Relaxed point defects in Bi2Mg4O9 (P-3c1)

Each is one defect in a periodic cell, named by the atoms that it adds and removes. Nearby atoms may have rearranged, and its site needn't be the most stable one. Unless it was free, the lattice is the bulk crystal's, which may come from another functional.

One interstitial Cu atom (Bi12CuMg24O54), relaxed in r2SCAN with the lattice free:
91
Lattice="0.0003 0.0003 -14.3501 7.95 4.5897 -14.3506 7.9495 -4.59 14.3499" pbc="T T T"
Bi 7.96 4.573 -26.686
O 9.03 3.032 -22.713
Mg 5.32 3.056 -21.306
O 7.116 2.786 -20.328
Bi 7.956 4.496 -19.527
Mg 2.646 1.528 -18.813
Mg 7.979 1.503 -18.812
O 6.106 1.361 -17.944
O 11.408 1.37 -17.948
O 8.765 3.215 -17.947
Mg 5.32 3.056 -17.029
Bi 7.964 4.58 -16.352
O 9.779 1.709 -15.551
O 4.487 1.707 -15.545
O 6.904 3.009 -15.545
Mg 2.675 1.522 -14.567
Mg 7.97 1.532 -14.568
Mg 5.319 3.055 -14.116
O 3.433 0.131 -13.145
O 8.737 0.143 -13.109
O 14.023 0.124 -13.133
O 6.379 1.574 -13.133
O 11.68 1.562 -13.146
O 8.796 2.884 -13.145
Bi 5.314 0.011 -12.336
Bi 10.636 -0.007 -12.336
Mg 2.667 1.516 -11.655
Mg 7.979 1.528 -11.655
O 1.588 -0.02 -10.761
O 6.882 0.005 -10.777
O 12.2 -0.001 -10.755
O 4.527 1.363 -10.755
O 9.849 1.361 -10.762
O 7.182 3.215 -10.755
Mg 5.32 3.056 -9.866
Bi 0.026 -0.013 -9.215
Bi 5.31 -0.005 -9.215
Bi 10.624 0.005 -9.216
O 6.365 -1.596 -8.443
O 11.665 -1.548 -8.362
O 3.445 -0.145 -8.362
O 8.718 -0.113 -8.445
O 14.059 -0.138 -8.361
O 6.134 1.673 -8.361
O 11.436 1.69 -8.363
Mg 2.659 1.517 -7.418
Mg 7.982 1.521 -7.418
Mg 7.97 -1.534 -7.224
Mg 2.67 -1.534 -6.933
O 4.499 -1.712 -5.968
O 9.704 -1.665 -5.958
O 7.217 0.032 -5.957
O 1.909 0.139 -5.967
O 12.605 0.155 -5.977
O 4.189 1.635 -5.978
O 9.551 1.559 -5.968
Bi 10.704 0.028 -5.176
Bi 5.25 0.053 -5.177
Cu 7.97 -1.534 -4.791
Mg 5.334 -3.045 -4.462
O 8.704 -3.149 -3.591
O 6.202 -1.363 -3.59
O 11.409 -1.367 -3.595
O 9 -0.092 -3.592
O 3.735 -0.008 -3.597
O 14.344 -0.006 -3.593
Mg 2.669 -1.534 -2.671
Mg 7.969 -1.535 -2.355
Bi 5.318 0.002 -2.001
Bi 10.626 -0.007 -2.001
O 4.256 -1.588 -1.2
O 1.923 -0.133 -1.2
O 12.517 -0.139 -1.195
O 7.149 -2.907 -1.104
O 9.569 -1.559 -1.104
O 7.191 -0.137 -1.104
Mg 5.313 -3.066 -0.217
Mg 2.669 -1.534 0.23
Mg 7.969 -1.534 0.36
O 9.038 -3.038 1.242
O 6.133 -1.708 1.242
O 11.456 -1.712 1.217
Mg 5.313 -3.057 2.696
O 7.179 -3.246 3.573
O 4.522 -1.355 3.589
O 9.846 -1.362 3.573
Mg 7.97 -1.534 4.365
Mg 2.669 -1.534 4.494
O 8.826 -2.892 5.906
Mg 5.318 -3.051 6.933
O 6.99 -2.968 8.394

One interstitial Zn atom (Bi12Mg24O54Zn), relaxed in r2SCAN with the lattice free:
91
Lattice="0.0053 0.011 -14.3631 0.0042 9.167 14.3561 7.9458 -4.5918 14.3636" pbc="T T T"
O 0.86 1.686 -8.515
Mg 0.029 3.025 -7.265
O 1.884 0.098 -5.956
Zn 0.082 3.076 -4.768
Mg 2.634 1.554 -4.475
Mg 0.071 6.097 -4.478
O 3.741 -0.022 -3.592
O 0.747 1.434 -3.579
O 0.921 4.472 -3.52
O 4.253 -1.57 -1.209
O 1.887 -0.141 -1.217
O 1.611 3.065 -1.085
Mg 2.654 1.53 -0.23
Mg 0.021 6.095 -0.238
O 6.11 -1.718 1.24
O 3.417 0.12 1.194
O 1.074 1.538 1.225
O 3.497 2.862 1.219
O 0.765 4.722 1.244
O 0.837 7.457 1.169
Bi 5.296 0.007 2.011
Bi 2.674 4.573 1.995
Mg 2.649 1.505 2.687
Mg 0.014 6.101 2.682
O 7.165 -3.246 3.535
O 1.57 -0.04 3.548
O 4.506 -1.358 3.589
O 4.508 1.358 3.597
O 1.881 3.221 3.559
O 1.891 5.942 3.572
Mg 0.001 3.042 4.347
Bi 5.29 -0.006 5.14
Bi 2.658 4.586 5.12
Bi 0.016 9.151 5.081
O 6.352 -1.602 5.9
O 0.758 4.47 5.906
O 1.065 7.622 5.937
O 3.42 -0.148 5.987
O 6.124 1.672 5.993
O 3.686 3.045 6.017
O 3.474 6.262 5.992
Mg 5.326 -3.067 6.93
Mg 0.034 6.132 6.94
Mg 2.603 1.504 6.955
Mg 5.318 3.076 7.394
Mg 2.632 7.636 7.408
O 4.833 4.775 8.349
O 7.017 -2.938 8.428
O 4.488 -1.695 8.382
O 7.192 0.01 8.407
O 4.197 1.596 8.384
O 1.621 2.746 8.361
O 1.501 6.273 8.361
Bi 2.78 4.631 8.975
Bi 5.243 0.028 9.195
Mg 5.296 6.09 9.888
O 6.181 -1.399 10.758
O 6.088 1.327 10.764
O 3.443 3.151 10.841
O 6.408 4.573 10.774
O 3.442 5.943 10.792
O 0.798 7.817 10.772
Mg 5.287 3.041 11.686
Mg 2.664 7.6 11.675
Mg 7.949 -1.532 12.065
Bi 5.291 -0.01 12.349
Bi 2.661 4.539 12.251
O 6.896 2.989 13.149
O 1.832 6.232 13.133
O 4.483 1.668 13.181
O 4.526 4.426 13.162
O 7.137 -2.946 13.261
O 7.114 -0.167 13.29
Mg 5.286 6.079 14.123
Mg 5.298 3.038 14.585
Mg 2.656 7.616 14.573
Mg 7.948 -1.549 14.749
O 6.361 1.556 15.575
O 6.057 4.694 15.556
O 3.715 6.136 15.56
Bi 7.946 4.553 16.341
Mg 5.296 6.104 17.044
O 6.857 -0.007 17.933
O 7.162 3.198 17.915
O 4.23 4.566 17.946
Mg 5.308 3.04 18.839
Mg 2.657 7.627 18.844
O 6.107 4.435 20.296
O 7.066 2.813 22.757
Bi 7.938 4.491 23.533
Bi 7.942 4.548 26.705

One interstitial C atom (Bi12CMg24O54), relaxed in r2SCAN with the lattice free:
91
Lattice="-0.0121 0.0177 -14.2666 0.0439 9.1811 14.2553 8.0437 -4.5894 14.2791" pbc="T T T"
O 1.886 0.17 -5.953
Bi 0.008 0.01 -5.094
Mg 2.656 1.543 -4.351
O 3.771 0.011 -3.573
O 1.105 4.616 -3.556
O 0.78 1.362 -3.545
O 4.261 -1.546 -1.225
O 1.88 -0.13 -1.221
O 1.586 3.041 -1.218
Mg 2.671 1.538 -0.304
Mg 2.663 -1.479 0.252
O 6.161 -1.655 1.145
O 3.483 0.179 1.127
O 3.476 2.965 1.062
O 1.07 1.527 1.178
O 0.789 4.767 1.151
O 0.858 7.571 1.236
Bi 2.681 4.645 1.964
Bi 5.338 0.011 2.072
Mg 2.788 1.631 2.469
Mg 5.327 -3.032 2.646
O 7.25 -3.22 3.445
O 4.564 -1.395 3.509
O 4.569 1.412 3.463
O 1.949 3.261 3.462
O 1.898 5.952 3.526
O 2.005 0.216 3.81
Mg 0.091 2.98 4.327
Mg 5.294 2.997 4.43
C 2.209 0.712 4.987
Bi 2.755 4.595 5.121
Bi 5.628 -0.061 5.278
O 1.51 1.664 5.458
O 3.053 0.128 5.759
O 6.808 -1.831 5.915
O 6.41 1.9 5.876
O 0.885 4.359 5.948
O 3.6 6.339 5.914
O 1.211 7.422 5.891
O 3.722 2.989 5.964
Mg 0.099 6.093 6.841
Mg 5.392 -3.038 6.856
Mg 2.762 1.678 7.138
Mg 5.394 3.087 7.331
Mg 2.609 7.588 7.355
Mg 8.024 -1.456 7.466
O 4.531 -1.606 8.194
O 6.991 -3.044 8.339
O 7.229 0.184 8.306
O 4.339 1.598 8.345
O 1.813 2.892 8.4
O 4.585 4.756 8.379
O 1.617 6.12 8.357
Bi 5.359 0.014 9.159
Bi 2.71 4.598 9.182
Mg 8.047 1.547 9.805
Mg 5.381 6.109 9.813
O 6.145 -1.368 10.678
O 6.161 1.36 10.692
O 3.475 3.23 10.72
O 6.487 4.604 10.715
O 3.493 5.967 10.71
O 0.822 7.821 10.696
Mg 8.042 -1.511 11.602
Mg 5.369 3.078 11.581
Mg 2.705 7.664 11.589
Bi 5.369 -0.007 12.278
Bi 2.686 4.601 12.291
O 7.27 -0.133 13.042
O 4.534 1.709 13.026
O 4.596 4.467 13.033
O 7.202 -2.889 13.085
O 6.982 3.033 13.077
O 1.857 6.311 13.078
Mg 8.036 1.536 14.043
Mg 5.365 6.148 14.005
Mg 8.028 -1.512 14.527
Mg 5.358 3.035 14.491
O 6.443 1.535 15.44
O 6.091 4.732 15.39
O 3.756 6.176 15.407
Bi 7.932 4.648 16.234
Mg 8.033 1.519 16.947
O 7.014 -0.036 17.838
O 7.281 3.247 17.778
O 4.281 4.586 17.785
Mg 2.803 7.494 18.677
Bi 7.753 4.347 19.62
O 5.779 4.441 20.18
O 7.282 2.946 22.566
Bi 8.059 4.582 26.549

One interstitial Cl atom (Bi12ClMg24O54, net moment 1 μB), relaxed in r2SCAN with the lattice free:
91
Lattice="0.0446 -0.0602 14.4317 7.8806 4.6332 -14.4261 0.0009 9.1615 14.3927" pbc="T T T"
O 6.086 4.45 -8.388
O 6.86 6.144 -5.909
Mg 5.295 6.111 -4.453
O 3.431 3.257 -3.604
O 6.38 4.576 -3.59
O 6.05 7.84 -3.604
O 7.1 6.302 -1.27
O 7.167 9.086 -1.275
O 4.524 4.472 -1.241
Mg 2.646 1.565 -0.255
Mg 5.3 6.136 -0.297
Mg 7.883 10.747 -0.296
Mg 5.29 3.072 0.175
O 3.472 2.923 1.149
O 6.059 4.72 1.104
O 3.709 6.185 1.134
O 6.311 10.816 1.084
O 6.204 7.583 1.204
O 0.992 1.662 1.25
Bi 7.865 13.76 1.949
Bi 2.712 4.616 2.018
Bi 5.223 9.3 1.961
Mg 5.221 6.183 2.595
Mg 2.665 1.527 2.694
Mg 7.915 7.736 2.758
O 7.115 5.971 3.284
O 4.4 7.905 3.405
O 6.829 9.307 3.372
O 1.859 3.228 3.511
O 4.215 4.635 3.576
O 7.122 12.477 3.566
Mg 5.302 3.142 4.522
Cl 6.633 6.97 5.063
Bi 5.22 9.361 5.13
Bi 2.549 4.526 5.181
O 3.709 3.002 5.976
O 3.482 6.204 5.995
O 3.323 9.017 5.986
O 6.166 11.014 5.985
O 0.819 4.451 6.196
O 0.919 1.424 6.338
O 6.208 7.711 6.55
Mg 5.228 5.989 7.11
Mg 2.662 7.612 7.433
Mg 5.323 12.22 7.439
Mg 0.113 2.997 7.506
O 4.287 10.691 8.394
O 7.145 12.053 8.428
O 1.904 2.814 8.486
O 4.561 4.634 8.47
O 1.625 6.141 8.47
O 4.428 7.394 8.517
O 7.214 9.289 8.49
Bi 5.312 9.108 9.234
Bi 2.664 4.557 9.257
Mg 0.025 6.116 9.922
Mg 2.688 10.693 9.922
O 0.858 1.312 10.839
O 1.115 4.567 10.82
O 3.465 5.912 10.842
O 0.809 7.808 10.821
O 3.75 9.155 10.823
O 6.08 10.511 10.804
Mg 0.042 3.021 11.636
Mg 2.666 7.625 11.7
Mg 5.292 12.22 11.672
Bi 2.693 4.558 12.377
Bi 5.315 9.171 12.36
O 1.639 2.983 13.173
O 1.856 6.242 13.226
O 4.277 7.61 13.22
O 1.868 9.038 13.22
O 4.472 10.866 13.165
O 6.893 12.189 13.171
Mg 0.039 3.037 14.438
Mg 2.682 7.637 14.617
O 0.866 7.431 15.604
O 3.38 9.345 15.564
O 0.793 4.557 15.704
Mg 0.053 6.163 17.09
O 4.504 10.629 17.938
O 1.893 5.88 18.007
O 1.565 9.163 18.006
Mg 2.727 7.561 18.932
Bi 0.13 9.082 19.651
O 1.128 7.471 20.401
Mg 0.057 6.047 21.433
Mg 2.747 10.601 21.452
O 2.009 9.191 22.938
Bi 0.091 9.12 23.65
Bi 0.058 9.112 26.769

One interstitial F atom (Bi12FMg24O54, net moment 1 μB), relaxed in r2SCAN with the lattice free:
91
Lattice="-0.0253 0.0201 -14.2484 0.0348 9.1714 14.2354 7.9916 -4.6076 14.2691" pbc="T T T"
O 0.837 1.767 -8.323
Mg 0.005 3.059 -6.866
Mg 2.781 -1.55 -6.794
F 2.23 0.177 -5.772
Mg 5.312 -3.018 -4.4
Mg 0.022 6.133 -4.399
Mg 2.676 1.574 -4.34
O 3.765 0.032 -3.509
O 0.813 1.382 -3.523
O 1.108 4.599 -3.544
Mg 0.019 3.069 -2.656
Mg 2.669 -1.507 -2.635
Bi 0.034 0.026 -2.025
O 4.266 -1.542 -1.156
O 1.901 -0.116 -1.154
O 1.622 3.062 -1.165
Mg 5.333 -3.038 -0.226
Mg 2.675 1.553 -0.224
Mg 0.021 6.161 -0.243
Mg 0.019 3.095 0.242
Mg 2.675 -1.505 0.259
O 6.148 -1.661 1.208
O 3.437 0.163 1.226
O 1.087 1.597 1.218
O 3.501 2.917 1.216
O 0.791 4.763 1.204
O 0.853 7.517 1.207
Bi 7.965 -4.553 1.99
Bi 5.332 0.041 2.013
Bi 2.676 4.62 2.01
Mg 5.315 -3.03 2.68
Mg 2.673 1.56 2.693
Mg 0.018 6.164 2.67
O 7.195 -3.152 3.552
O 4.544 -1.336 3.566
O 1.576 0.02 3.604
O 4.535 1.381 3.578
O 1.896 3.263 3.577
O 1.893 5.973 3.558
Mg 2.697 -1.526 4.426
Mg 0.028 3.128 4.451
Bi 7.947 -4.485 5.092
Bi 5.324 0.005 5.131
Bi 2.677 4.623 5.139
O 0.906 7.291 5.58
O 6.398 -1.55 5.931
O 3.444 -0.15 5.949
O 3.752 3.06 5.945
O 3.518 6.325 5.944
O 6.13 1.693 5.952
O 0.801 4.442 5.957
O 1.06 8.284 6.721
Mg 5.345 -3.043 6.92
Mg 2.729 1.549 6.888
Mg 5.324 3.048 7.386
O 6.859 -2.958 8.331
O 1.876 2.85 8.343
O 4.566 4.741 8.32
O 1.647 6.145 8.323
O 4.55 -1.679 8.377
O 7.253 0.082 8.376
O 4.307 1.581 8.352
Bi 2.692 4.573 9.147
Bi 5.368 0.033 9.181
O 6.136 -1.35 10.74
O 3.499 3.244 10.718
O 6.413 4.607 10.714
O 3.476 5.956 10.702
O 0.848 7.801 10.718
O 6.149 1.358 10.756
Mg 5.371 3.08 11.612
Bi 5.359 0.001 12.294
Bi 2.703 4.603 12.269
O 7.197 -2.894 13.102
O 7.248 -0.126 13.097
O 4.536 1.705 13.097
O 6.961 3.065 13.089
O 4.581 4.464 13.084
O 1.884 6.298 13.081
Mg 5.355 3.077 14.5
O 6.112 4.756 15.449
O 6.422 1.587 15.464
O 3.764 6.165 15.457
O 6.926 0.027 17.826
O 7.192 3.297 17.786
O 4.275 4.608 17.835
Mg 5.351 3.057 18.714
O 6.157 4.443 20.203
Mg 7.957 1.451 21.225
O 7.053 2.696 22.672
Bi 7.905 4.514 23.33

One interstitial B atom (BBi12Mg24O54, net moment 1 μB), relaxed in r2SCAN with the lattice free:
91
Lattice="0.008 0.0186 14.2597 8.009 4.5563 -14.2493 -0.0081 9.196 14.2717" pbc="T T T"
O 6.11 4.426 -8.338
O 6.936 6.083 -5.947
Mg 5.353 6.047 -4.455
O 3.428 3.214 -3.61
O 6.152 7.751 -3.626
O 6.376 4.523 -3.549
Bi 7.798 4.548 -1.855
O 6.945 6.604 -1.259
O 7.651 9.106 -1.221
O 4.516 4.378 -1.148
Mg 5.294 6.068 -0.206
Mg 8.003 10.771 -0.232
Mg 2.642 1.627 -0.037
Mg 5.359 3.08 0.301
O 1.037 1.594 1.197
O 6.155 4.749 1.184
O 3.747 6.153 1.242
O 6.137 7.546 1.179
O 6.385 10.717 1.225
O 3.537 2.896 1.266
Bi 0.007 0.026 2.029
Bi 2.671 4.608 2.051
Bi 5.324 9.19 2.078
Mg 5.345 6.126 2.701
O 1.89 3.24 3.593
O 4.251 4.601 3.591
O 7.225 5.946 3.573
O 4.555 7.817 3.608
O 6.915 9.178 3.612
O 7.223 12.398 3.57
Mg 5.35 3.07 4.476
Bi 2.675 4.6 5.167
Bi 5.35 9.171 5.183
Bi 8.002 13.752 5.171
O 0.831 1.713 5.908
O 3.758 3.028 5.937
O 0.773 4.461 5.929
O 3.444 9.042 5.943
O 3.508 6.303 5.964
O 6.413 7.602 5.964
O 6.169 10.878 5.968
Mg 5.354 6.109 6.917
Mg 0.003 3.039 7.383
Mg 2.663 7.677 7.4
Mg 5.346 12.236 7.407
O 1.873 2.924 8.241
O 4.563 4.74 8.304
O 1.614 6.156 8.307
O 7.265 9.297 8.306
O 4.266 10.708 8.346
O 7.182 12.065 8.323
O 4.495 7.535 8.394
Bi 2.679 4.602 9.12
Bi 5.416 9.203 9.167
Mg 2.605 1.561 9.652
Mg 0 6.123 9.803
O 0.809 1.383 10.594
O 1.119 4.591 10.667
O 3.468 5.946 10.679
O 0.741 7.78 10.682
O 6.131 10.444 10.683
O 3.469 9.318 10.891
Mg 0.157 2.988 11.524
Mg 2.562 7.559 11.522
Mg 5.284 12.095 11.567
B 3.248 9.833 12.162
Bi 2.672 4.606 12.259
Bi 5.72 8.774 12.478
O 4.09 10.743 12.756
O 2.283 9.243 12.944
O 4.181 7.411 13.035
O 1.665 3.007 13.081
O 1.836 6.339 13.066
O 6.664 11.981 13.083
Mg 0.014 3.12 14.477
Mg 2.737 7.677 14.485
O 0.832 7.593 15.364
O 0.801 4.777 15.506
O 3.455 9.352 15.504
Mg 0.007 6.127 16.958
Mg 2.685 10.734 17.042
O 1.572 9.206 17.842
O 1.889 5.985 17.851
O 4.555 10.559 17.883
Mg 0.012 3.096 18.727
Mg 2.678 7.678 18.742
O 1.076 7.635 20.187
Mg 2.662 10.722 21.128
Mg 0.011 6.148 21.169
O 1.855 9.345 22.537
Bi 0 9.185 23.472

One interstitial Fe atom (Bi12FeMg24O54, net moment 2.2 μB), relaxed in r2SCAN with the lattice free:
91
Lattice="-0.0001 0.0001 -14.3612 0.0001 9.1922 14.3613 7.9608 -4.5962 14.3613" pbc="T T T"
O 0.854 1.678 -8.478
Mg 0 3.049 -7.29
O 1.981 0.115 -5.971
Fe 0 3.049 -4.759
Mg 5.33 -3.047 -4.449
Mg 2.615 1.52 -4.449
Mg 0.017 6.077 -4.449
O 3.741 -0.029 -3.586
O 0.733 1.54 -3.571
O 0.94 4.438 -3.571
Mg 0 3.048 -2.25
O 4.27 -1.569 -1.233
O 1.864 -0.137 -1.233
O 1.621 3.078 -1.065
Mg 2.66 1.514 -0.245
Mg 0 3.048 0.401
O 6.117 -1.728 1.242
O 3.412 0.115 1.186
O 1.078 1.542 1.242
O 3.497 2.865 1.215
O 0.766 4.735 1.242
O 0.835 7.469 1.186
Bi 5.297 0.005 1.982
Bi 2.676 4.579 1.982
Mg 2.649 1.506 2.681
Mg 0.011 6.114 2.681
O 7.175 -3.264 3.549
O 1.879 3.226 3.549
O 4.502 -1.363 3.566
O 1.57 -0.039 3.566
O 4.513 1.356 3.573
O 1.889 5.952 3.566
Mg 0 3.048 4.332
Bi 5.292 -0.018 5.1
Bi 2.659 4.595 5.1
Bi 0.01 9.165 5.1
O 6.347 -1.602 5.884
O 0.76 4.473 5.884
O 3.444 -0.154 5.979
O 6.114 1.638 5.985
O 3.682 3.056 5.985
O 3.466 6.264 5.979
O 1.052 7.632 5.979
Mg 5.311 -3.044 6.951
Mg 2.621 1.502 6.951
Mg 0.029 6.092 6.951
Mg 5.307 3.048 7.386
Mg 2.654 7.645 7.418
O 4.43 -1.796 8.39
O 4.077 1.775 8.384
O 4.82 4.75 8.384
O 1.55 6.231 8.39
O 6.996 -2.812 8.451
O 7.348 -0.08 8.451
O 1.578 2.845 8.451
Bi 5.18 0.091 9.052
Bi 2.811 4.638 9.052
O 6.288 -1.428 10.791
O 6.106 1.349 10.812
O 3.436 3.206 10.812
O 6.38 4.59 10.812
O 3.425 5.944 10.775
O 0.795 7.827 10.775
Mg 5.307 3.048 11.692
Mg 2.654 7.644 11.661
Bi 5.316 0.007 12.29
Bi 2.669 4.561 12.29
O 1.827 6.256 13.128
O 4.487 1.672 13.174
O 6.909 3.026 13.175
O 4.526 4.447 13.174
O 7.176 -2.966 13.296
O 7.125 -0.159 13.296
Mg 7.96 1.523 14.117
Mg 5.303 6.109 14.117
Mg 5.307 3.048 14.577
Mg 2.654 7.645 14.555
O 3.715 6.157 15.547
O 6.372 1.572 15.577
O 6.054 4.708 15.577
Bi 7.949 4.561 16.344
Mg 5.301 6.121 17.042
O 6.867 -0.009 17.91
O 7.171 3.206 17.935
O 4.239 4.583 17.935
Mg 5.307 3.048 18.833
Mg 2.654 7.645 18.849
O 6.126 4.452 20.346
O 7.025 2.62 22.746
Bi 7.932 4.416 23.413
Bi 7.937 4.577 26.651

One interstitial S atom (Bi12Mg24O54S, net moment 2 μB), relaxed in r2SCAN with the lattice free:
91
Lattice="-0.0057 0.0135 14.4555 7.9916 4.5939 -14.4544 -0.0174 9.2485 14.4642" pbc="T T T"
Bi 7.98 4.609 -12.461
O 6.084 4.464 -8.505
Mg 5.296 3.128 -7.105
Mg 7.93 7.63 -7.081
O 6.865 6.213 -6.06
Bi 7.805 4.5 -5.198
Mg 5.313 6.198 -4.532
Mg 7.954 10.741 -4.442
O 6.348 4.633 -3.581
O 6.13 7.855 -3.615
O 3.48 3.289 -3.465
Mg 2.665 1.556 -2.823
Mg 5.35 3.084 -2.673
Mg 7.95 7.725 -2.698
Bi 7.932 4.638 -2.029
O 7.212 9.07 -1.177
O 4.537 4.516 -1.136
O 7.144 6.321 -1.144
Mg 7.969 10.774 -0.285
Mg 5.317 6.182 -0.237
Mg 2.664 1.551 -0.074
Mg 5.3 3.097 0.218
Mg 7.979 7.684 0.211
O 1.06 1.603 1.239
O 3.499 2.914 1.24
O 6.082 4.759 1.217
O 3.718 6.217 1.208
O 6.159 7.528 1.224
O 6.365 10.801 1.181
Bi 2.664 4.641 1.983
Bi 5.316 9.231 1.992
Mg 2.661 1.553 2.71
Mg 5.323 6.166 2.668
O 4.215 4.659 3.544
O 1.864 3.279 3.565
O 7.183 5.955 3.566
O 4.56 7.876 3.561
O 6.924 9.237 3.564
O 7.17 12.464 3.573
Mg 5.294 3.104 4.418
Bi 2.63 4.691 5.092
Bi 5.386 9.221 5.11
Bi 7.933 13.805 5.127
O 3.73 3.119 5.827
O 0.778 1.702 5.872
O 3.477 6.338 5.946
O 6.39 7.649 5.947
O 3.475 9.058 5.873
O 0.812 4.479 6.001
O 6.106 10.901 6.036
Mg 5.296 6.152 6.989
Mg 2.751 7.695 7.385
O 3.889 11.055 8.119
O 1.706 2.642 8.328
O 4.623 4.725 8.412
O 4.473 7.413 8.381
O 1.554 6.489 8.48
O 7.508 9.257 8.463
O 6.93 11.969 8.475
S 2.627 1.57 8.919
Bi 2.648 4.837 9.244
Bi 5.471 9.185 9.154
O 1.084 4.671 10.933
O 3.462 6.055 10.87
O 0.734 7.872 10.941
O 0.746 1.408 10.995
O 3.699 9.227 11.034
O 6.155 10.645 11.012
Mg 2.638 7.704 11.78
Bi 2.686 4.682 12.42
Bi 5.329 9.229 12.381
O 1.683 2.991 13.19
O 1.879 9.241 13.221
O 4.356 10.936 13.213
O 1.837 6.371 13.272
O 4.275 7.707 13.323
O 6.882 12.328 13.309
Mg 2.665 7.738 14.673
O 0.777 4.78 15.621
O 0.806 7.571 15.639
O 3.396 9.391 15.709
Mg -0.015 6.186 17.102
O 1.848 6.041 18.008
O 1.548 9.256 18.049
O 4.534 10.613 18.042
Mg -0.008 3.075 18.894
Mg 2.669 7.732 18.898
O 1.033 7.73 20.483
Mg 2.661 10.791 20.785
Mg -0.003 6.157 21.547
O 2.094 9.543 22.675

One interstitial Co atom (Bi12CoMg24O54, net moment 1.2 μB), relaxed in r2SCAN with the lattice free:
91
Lattice="0.0063 0.0006 -14.3435 7.959 4.5967 -14.3471 7.943 -4.5906 14.3402" pbc="T T T"
Bi 7.957 4.567 -26.707
Bi 7.975 4.577 -23.594
O 9.017 3.042 -22.725
Mg 5.325 3.048 -21.302
Mg 10.613 3.063 -21.287
O 7.036 2.654 -20.314
Bi 7.945 4.451 -19.644
Mg 7.988 1.508 -18.804
Mg 13.283 1.517 -18.802
O 6.091 1.339 -17.913
O 11.385 1.358 -17.933
O 8.756 3.225 -17.924
Mg 10.6 3.04 -17.037
Mg 5.306 3.061 -17.015
Bi 7.94 4.582 -16.42
O 9.788 1.665 -15.57
O 4.482 1.685 -15.529
O 6.907 3.023 -15.54
Mg 2.652 1.518 -14.58
Mg 7.966 1.532 -14.588
Mg 13.255 1.51 -14.588
Mg 10.607 3.05 -14.142
Mg 5.309 3.054 -14.124
O 3.418 0.12 -13.161
O 11.669 1.563 -13.151
O 8.792 2.874 -13.159
O 8.722 0.141 -13.106
O 14.006 0.121 -13.138
O 6.369 1.568 -13.141
Bi 5.299 0.006 -12.353
Bi 10.627 -0.012 -12.351
Mg 2.654 1.511 -11.661
Mg 7.968 1.521 -11.666
Mg 13.253 1.53 -11.667
O 1.577 -0.034 -10.785
O 6.869 -0.003 -10.795
O 12.191 -0.008 -10.76
O 4.514 1.359 -10.772
O 9.841 1.357 -10.77
O 7.17 3.213 -10.78
Mg 5.314 3.048 -9.872
Mg 10.611 3.053 -9.867
Bi 5.294 -0.012 -9.238
Bi 10.614 0.002 -9.226
O 6.355 -1.595 -8.466
O 3.435 -0.151 -8.389
O 8.714 -0.118 -8.439
O 14.073 -0.137 -8.372
O 6.12 1.659 -8.385
O 11.428 1.679 -8.362
O 11.639 -1.545 -8.34
Mg 2.631 1.491 -7.396
Mg 7.971 1.523 -7.417
Mg 7.957 -1.551 -7.236
O 4.468 -1.705 -5.972
O 1.996 0.116 -5.963
O 12.73 0.17 -5.987
O 4.189 1.642 -5.968
O 9.49 1.638 -5.983
O 9.579 -1.764 -5.929
O 7.227 -0.036 -5.905
Bi 10.718 0.035 -5.305
Bi 5.224 0.047 -5.185
Co 7.943 -1.55 -4.751
Mg 10.556 -3.068 -4.459
O 8.697 -3.095 -3.567
O 6.202 -1.387 -3.613
O 11.391 -1.394 -3.558
O 8.912 -0.13 -3.59
O 3.738 -0.023 -3.581
O 14.317 -0.005 -3.55
Mg 7.967 -1.545 -2.308
Bi 10.615 -0.03 -2.079
Bi 5.3 0.007 -2.019
O 4.256 -1.576 -1.221
O 1.869 -0.139 -1.224
O 12.469 -0.147 -1.189
O 7.152 -2.941 -1.097
O 9.565 -1.52 -1.084
O 7.138 -0.152 -1.096
Mg 7.951 -1.542 0.373
O 9.024 -3.044 1.231
O 6.11 -1.718 1.227
O 11.441 -1.723 1.215
O 7.166 -3.253 3.542
O 4.501 -1.362 3.564
O 9.829 -1.365 3.56
Mg 7.95 -1.541 4.349
O 8.801 -2.911 5.882
Mg 5.322 -3.042 6.938
O 6.957 -2.822 8.429
